Relaxed structures: Fddd Ag2SO4(111) on P-3m1 AgScSe2(0001)

2 cells of Ag2SO4(111) on 6 of AgScSe2(0001), with [01-1] along [11-20]; the film is strained by +3.4% and −4.3% in the plane and +0.7% along its normal. The learned potential PET-MAD placed the film on the substrate, for up to three pairs of terminations. DFT then relaxed up to 6 Å on each side of the interface, with the rest of the substrate held and the rest of the film rigid, and the same atoms of each slab alone.

The interface (56 Ag, 64 O, 16 S, 24 Sc and 48 Se atoms), relaxed in r2SCAN+rVV10:
208
Lattice="-7.7702 0 0 -1.9425 -10.0937 0 0 0 57.6" pbc="T T F"
Ag -3.907 -6.73 6.735
Ag -5.849 -3.366 6.735
Ag -0.022 -0.001 6.735
Se -5.861 -7.864 8.066
Se -1.905 -7.823 8.063
Se -7.803 -4.499 8.066
Se -3.848 -4.459 8.063
Se -5.79 -1.094 8.063
Se -1.976 -1.135 8.066
Sc -5.786 -10.062 9.567
Sc -7.729 -6.697 9.567
Sc -1.901 -3.333 9.567
Sc -3.922 -6.746 9.659
Sc -5.865 -3.381 9.659
Sc -0.037 -0.017 9.659
Se -7.763 -8.966 11.098
Se -1.936 -5.601 11.098
Se -3.878 -2.237 11.098
Se -3.885 -8.97 11.168
Se -5.828 -5.605 11.168
Se -7.77 -2.241 11.168
Ag -7.77 -6.729 12.897
Ag -3.885 -6.729 12.897
Ag -5.828 -3.365 12.897
Ag -1.942 -3.365 12.897
Ag -3.885 0 12.897
Ag 0 0 12.897
Se -5.828 -7.851 14.655
Se -1.942 -7.851 14.655
Se -7.77 -4.486 14.655
Se -3.885 -4.486 14.655
Se -5.828 -1.121 14.655
Se -1.942 -1.121 14.655
Sc -7.77 -6.729 16.193
Sc -3.885 -6.729 16.193
Sc -5.828 -3.365 16.193
Sc -1.942 -3.365 16.193
Sc -3.885 0 16.193
Sc 0 0 16.193
Se -7.77 -8.972 17.73
Se -3.885 -8.972 17.73
Se -5.828 -5.608 17.73
Se -1.942 -5.608 17.73
Se -7.77 -2.243 17.73
Se -3.885 -2.243 17.73
Ag -7.77 -6.729 19.488
Ag -3.885 -6.729 19.488
Ag -5.828 -3.365 19.488
Ag -1.942 -3.365 19.488
Ag -3.885 0 19.488
Ag 0 0 19.488
Se -5.828 -7.851 21.246
Se -1.942 -7.851 21.246
Se -7.77 -4.486 21.246
Se -3.885 -4.486 21.246
Se -5.828 -1.121 21.246
Se -1.942 -1.121 21.246
Sc -7.77 -6.729 22.784
Sc -3.885 -6.729 22.784
Sc -5.828 -3.365 22.784
Sc -1.942 -3.365 22.784
Sc -3.885 0 22.784
Sc 0 0 22.784
Se -7.77 -8.972 24.321
Se -3.885 -8.972 24.321
Se -5.828 -5.608 24.321
Se -1.942 -5.608 24.321
Se -7.77 -2.243 24.321
Se -3.885 -2.243 24.321
Ag -7.77 -6.729 26.079
Ag -3.885 -6.729 26.079
Ag -5.828 -3.365 26.079
Ag -1.942 -3.365 26.079
Ag -3.885 0 26.079
Ag 0 0 26.079
Se -5.816 -7.821 27.832
Se -1.921 -7.827 27.838
Se -7.786 -4.49 27.832
Se -5.809 -1.129 27.802
Se -1.934 -1.131 27.797
Se -3.862 -4.473 27.862
Sc -5.802 -10.073 29.315
Sc -7.755 -0.023 29.343
Sc -7.76 -6.727 29.375
Sc -3.859 -6.71 29.379
Sc -5.859 -3.381 29.368
Sc -1.92 -3.337 29.384
Se -3.832 -8.93 30.805
Se -7.754 -9.013 30.899
Se -5.79 -5.63 30.853
Se -7.765 -2.251 30.864
Se -3.928 -2.205 30.896
Se -1.958 -5.604 31.012
Ag -7.77 -6.725 32.433
Ag -3.64 -0.01 32.382
Ag -2.164 -3.298 32.545
Ag -0.233 -0.01 32.508
Ag -5.693 -3.812 32.632
O -4.247 -7.09 33.665
Ag -2.296 -5.84 33.78
O -6.544 -2.12 34.015
O -1.184 -1.749 34.073
O -6.605 -7.066 34.282
O -3.978 -3.932 34.273
O -5.295 -9.124 34.449
O -9.267 -8.912 34.37
O -8.03 -3.951 34.529
S -5.255 -7.606 34.58
Ag -5.245 -0.379 34.609
S -7.822 -2.498 34.699
S -9.146 -8.392 35.748
O -1.365 -6.898 35.712
S -3.952 -3.526 35.712
O -3.835 -2.045 35.823
O -4.962 -7.288 35.997
O -7.751 -2.103 36.129
Ag -2.139 -0.41 36.108
Ag -7.139 -5.487 36.173
O -2.771 -4.179 36.334
O -7.886 -8.911 36.356
O -5.193 -3.956 36.401
O -2.518 -8.835 36.592
Ag -3.248 -6.25 37.334
Ag -5.912 -1.302 37.294
Ag -5.883 -8.58 37.733
Ag -1.009 -3.52 37.778
O -6.566 -6.009 38.477
O -1.715 -0.963 38.485
O -1.205 -5.731 38.63
O -4.118 -0.684 38.63
Ag -2 -9.382 38.892
Ag -4.914 -4.335 38.892
O -4.026 -7.724 39.017
O -6.94 -2.677 39.017
O -7.946 -7.859 39.189
S -7.791 -6.382 39.24
O -3.09 -2.812 39.189
S -2.935 -1.335 39.24
S -3.917 -7.255 40.423
S -6.831 -2.208 40.423
O -3.754 -5.779 40.47
O -6.668 -0.732 40.47
O -7.683 -5.913 40.646
O -2.826 -0.866 40.646
Ag -6.79 -9.301 40.776
Ag -1.933 -4.254 40.776
O -2.734 -7.907 41.034
O -5.647 -2.86 41.034
O -5.141 -7.628 41.172
O -8.055 -2.581 41.172
Ag -5.855 -5.104 41.894
Ag -0.999 -0.057 41.894
Ag -8.867 -6.991 42.466
Ag -4.01 -1.944 42.466
O -6.662 -9.512 43.194
O -1.806 -4.465 43.194
O -9.073 -9.239 43.328
O -4.216 -4.192 43.328
Ag -5.012 -7.843 43.589
Ag -7.926 -2.796 43.589
O -7.038 -6.185 43.714
O -2.182 -1.139 43.714
S -7.889 -9.89 43.938
O -3.188 -6.321 43.886
S -3.033 -4.843 43.938
O -6.102 -1.274 43.886
S -6.929 -5.716 45.12
S -2.072 -0.67 45.12
O -3.852 -9.287 45.167
O -6.766 -4.241 45.167
O -7.781 -9.421 45.343
O -2.924 -4.375 45.343
Ag -2.031 -7.762 45.474
Ag -4.945 -2.715 45.474
O -5.745 -6.368 45.731
O -0.889 -1.321 45.731
O -8.153 -6.089 45.869
O -3.297 -1.042 45.869
Ag -5.998 -8.605 46.724
Ag -1.142 -3.558 46.724
Ag -3.77 -5.639 47.158
Ag -6.684 -0.592 47.158
O -3.988 -7.875 47.747
O -6.902 -2.828 47.747
O -1.619 -8.367 47.875
O -4.532 -3.321 47.875
Ag -7.725 -6.636 48.154
Ag -2.869 -1.589 48.154
O -6.66 -9.987 48.629
O -3.21 -10 48.649
S -2.937 -8.547 48.563
O -6.124 -4.954 48.649
O -1.803 -4.94 48.629
S -5.851 -3.5 48.563
O -6.326 -7.893 49.843
O -1.469 -2.846 49.843
O -2.915 -7.938 49.91
O -5.829 -2.891 49.91
S -6.651 -9.344 49.986
Ag -4.569 -6.197 49.961
S -1.795 -4.297 49.986
Ag -7.482 -1.15 49.961
O -8.023 -9.436 50.583
O -3.167 -4.389 50.583
O -5.661 -10.007 50.849
Ag -8.627 -7.172 50.793
O -8.575 -4.96 50.849
Ag -3.771 -2.125 50.793

The strained slab of Fddd Ag2SO4(111) alone (32 Ag, 64 O and 16 S atoms), relaxed in r2SCAN+rVV10:
112
Lattice="-7.7702 0 0 -1.9425 -10.0937 0 0 0 30.72" pbc="T T F"
Ag -3.158 -9.968 6.741
O -6.123 -7.14 6.71
Ag -6.073 -4.921 6.741
O -1.267 -2.093 6.709
O -3.761 -7.702 6.999
O -6.675 -2.655 6.999
O -8.881 -9.199 7.65
S -5.135 -7.788 7.591
Ag -2.364 -5.886 7.606
S -8.049 -2.741 7.591
Ag -5.278 -0.839 7.606
O -5.462 -9.239 7.748
O -8.376 -4.191 7.748
O -4.024 -4.154 7.65
O -8.562 -7.134 8.904
O -5.134 -7.128 8.938
O -8.047 -2.081 8.937
O -3.707 -2.087 8.904
S -8.848 -8.586 8.995
S -3.991 -3.539 8.995
Ag -6.977 -5.423 9.39
Ag -2.121 -0.376 9.389
O -2.397 -8.759 9.687
O -5.311 -3.711 9.687
O -7.794 -9.262 9.807
O -2.937 -4.215 9.807
Ag -3.171 -6.454 10.387
Ag -6.085 -1.407 10.387
Ag -5.82 -8.507 10.865
Ag -0.963 -3.46 10.865
O -6.546 -6.001 11.678
O -1.689 -0.954 11.678
O -1.196 -5.715 11.817
O -4.11 -0.668 11.817
Ag -1.992 -9.366 12.079
Ag -4.906 -4.319 12.079
O -4.018 -7.708 12.204
O -6.932 -2.662 12.204
O -7.938 -7.844 12.376
S -7.783 -6.367 12.427
O -3.082 -2.797 12.376
S -2.927 -1.32 12.427
S -3.909 -7.24 13.61
S -6.822 -2.193 13.61
O -3.746 -5.764 13.657
O -6.66 -0.717 13.657
O -7.675 -5.898 13.833
O -2.818 -0.851 13.833
Ag -6.781 -9.285 13.963
Ag -1.925 -4.239 13.963
O -2.726 -7.891 14.221
O -5.639 -2.845 14.221
O -5.133 -7.612 14.359
O -8.047 -2.565 14.359
Ag -5.847 -5.088 15.081
Ag -0.991 -0.042 15.081
Ag -8.858 -6.976 15.653
Ag -4.002 -1.929 15.653
O -6.654 -9.496 16.381
O -1.797 -4.45 16.381
O -9.065 -9.224 16.515
O -4.208 -4.177 16.515
Ag -5.004 -7.828 16.776
Ag -7.918 -2.781 16.776
O -7.03 -6.17 16.901
O -2.174 -1.123 16.901
S -7.881 -9.875 17.125
O -3.18 -6.305 17.073
S -3.025 -4.828 17.125
O -6.094 -1.258 17.073
S -6.92 -5.701 18.307
S -2.064 -0.654 18.307
O -3.844 -9.272 18.354
O -6.758 -4.225 18.354
O -7.773 -9.406 18.53
O -2.916 -4.359 18.53
Ag -2.023 -7.747 18.661
Ag -4.937 -2.7 18.661
O -5.737 -6.353 18.918
O -0.881 -1.306 18.918
O -8.145 -6.074 19.056
O -3.289 -1.027 19.056
Ag -5.99 -8.59 19.911
Ag -1.134 -3.543 19.911
Ag -3.762 -5.624 20.345
Ag -6.676 -0.577 20.345
O -3.98 -7.859 20.934
O -6.894 -2.812 20.934
O -1.611 -8.352 21.062
O -4.524 -3.305 21.062
Ag -7.717 -6.62 21.341
Ag -2.861 -1.574 21.341
S -2.929 -8.531 21.75
S -5.843 -3.485 21.75
O -6.652 -9.972 21.816
O -3.202 -9.985 21.836
O -6.116 -4.938 21.836
O -1.795 -4.925 21.816
O -6.318 -7.878 23.03
O -1.461 -2.831 23.03
O -2.907 -7.923 23.097
Ag -4.56 -6.181 23.148
O -5.821 -2.876 23.097
Ag -7.474 -1.135 23.148
S -6.643 -9.328 23.173
S -1.787 -4.282 23.173
O -8.015 -9.42 23.77
O -3.159 -4.373 23.77
O -5.653 -9.992 24.036
Ag -8.619 -7.157 23.98
O -8.567 -4.945 24.036
Ag -3.763 -2.11 23.98
